Relaxed surfaces of PrPd2Cu2Ag (Imm2)

Miller indices refer to the conventional cell with roughly a = 5.1 Å, b = 5.5 Å, c = 7.3 Å. A slab's termination, or an adsorbate's site, needn't be the most stable one. Unless it was free, the lattice is the bulk crystal's, which may come from another functional.

A (101) slab (2 Ag, 4 Cu, 4 Pd and 2 Pr atoms), relaxed in RPBE with the first 6 atoms held:
12
Lattice="5.3273 0 0 -2.4086 4.7517 0 0 0 22.4293" pbc="T T F"
Pd 2.669 0.004 6.636
Cu 1.477 2.365 6.627
Pd 4.122 2.369 6.636
Pr -2.408 4.751 8.113
Cu 0.218 3.138 8.675
Ag 2.714 1.605 9.139
Pd 0.131 1.566 10.797
Cu -1.063 3.925 10.79
Pd 1.581 3.927 10.797
Pr 2.785 1.562 12.357
Cu -2.292 4.68 12.896
Ag 0.102 3.21 13.279

A (101) slab (2 Ag, 4 Cu, 4 Pd and 2 Pr atoms), relaxed in RPBE with the first 6 atoms held:
12
Lattice="5.3273 0 0 -2.4086 4.7517 0 0 0 22.4293" pbc="T T F"
Ag 0.111 3.204 6.647
Cu -2.288 4.678 7.031
Pr 2.79 1.558 7.574
Pd 0.135 1.558 9.139
Cu -1.052 3.918 9.118
Pd 1.59 3.927 9.139
Ag 2.721 1.601 10.748
Cu 0.227 3.133 11.238
Pr -2.407 4.751 11.866
Pd 2.672 0.001 13.292
Cu 1.48 2.363 13.297
Pd 4.126 2.368 13.292

A (101) slab with H added as an adsorbate (2 Ag, 4 Cu, 1 H, 4 Pd and 2 Pr atoms), relaxed in RPBE with the first 6 atoms held:
13
Lattice="5.3273 0 0 -2.4086 4.7517 0 0 0 22.4293" pbc="T T F"
Ag 0.111 3.204 6.647
Cu -2.288 4.678 7.031
Pr 2.79 1.558 7.574
Pd 0.135 1.558 9.139
Cu -1.052 3.918 9.118
Pd 1.59 3.927 9.139
Ag 2.73 1.595 10.695
Cu 0.242 3.123 11.239
Pr 5.322 0.004 11.838
Pd -1.194 2.389 13.323
Cu 1.445 2.386 13.329
Pd 0.25 4.738 13.322
H 2.735 1.593 14.17

A (101) slab with H added as an adsorbate (2 Ag, 4 Cu, 1 H, 4 Pd and 2 Pr atoms), relaxed in RPBE with the first 6 atoms held:
13
Lattice="5.3273 0 0 -2.4086 4.7517 0 0 0 22.4293" pbc="T T F"
Pd 2.669 0.004 6.636
Cu 1.477 2.365 6.627
Pd 4.122 2.369 6.636
Pr -2.408 4.751 8.113
Cu 0.218 3.138 8.675
Ag 2.714 1.605 9.139
Cu -1.047 3.967 10.74
Pd 0.142 1.598 10.845
Pd 1.581 3.956 10.788
Pr 2.797 1.652 12.37
Cu -2.298 4.658 12.88
Ag 0.1 3.254 13.266
H -1.753 3.612 14.016

A (101) slab with CO added as an adsorbate (2 Ag, 1 C, 4 Cu, 1 O, 4 Pd and 2 Pr atoms), relaxed in RPBE with the first 6 atoms held:
14
Lattice="5.3273 0 0 -2.4086 4.7517 0 0 0 22.4293" pbc="T T F"
Ag 0.111 3.204 6.647
Cu -2.288 4.678 7.031
Pr 2.79 1.558 7.574
Pd 0.135 1.558 9.139
Cu -1.052 3.918 9.118
Pd 1.59 3.927 9.139
Ag 2.741 1.589 10.731
Cu 0.214 3.141 11.257
Pr -2.392 4.742 11.82
Cu 1.578 2.303 13.261
Pd -1.065 2.275 13.442
Pd 0.408 4.673 13.442
C 3.82 0.926 14.944
O 3.884 0.886 16.111

A (101) slab with CO added as an adsorbate (2 Ag, 1 C, 4 Cu, 1 O, 4 Pd and 2 Pr atoms), relaxed in RPBE with the first 6 atoms held:
14
Lattice="5.3273 0 0 -2.4086 4.7517 0 0 0 22.4293" pbc="T T F"
Pd 2.669 0.004 6.636
Cu 1.477 2.365 6.627
Pd 4.122 2.369 6.636
Pr -2.408 4.751 8.113
Cu 0.218 3.138 8.675
Ag 2.714 1.605 9.139
Pd 0.152 1.554 10.786
Cu -1.055 3.92 10.817
Pd 1.601 3.914 10.786
Pr 2.831 1.533 12.329
Cu -2.314 4.693 12.926
Ag 0.082 3.222 13.218
C 5.019 0.188 14.713
O 4.939 0.236 15.873
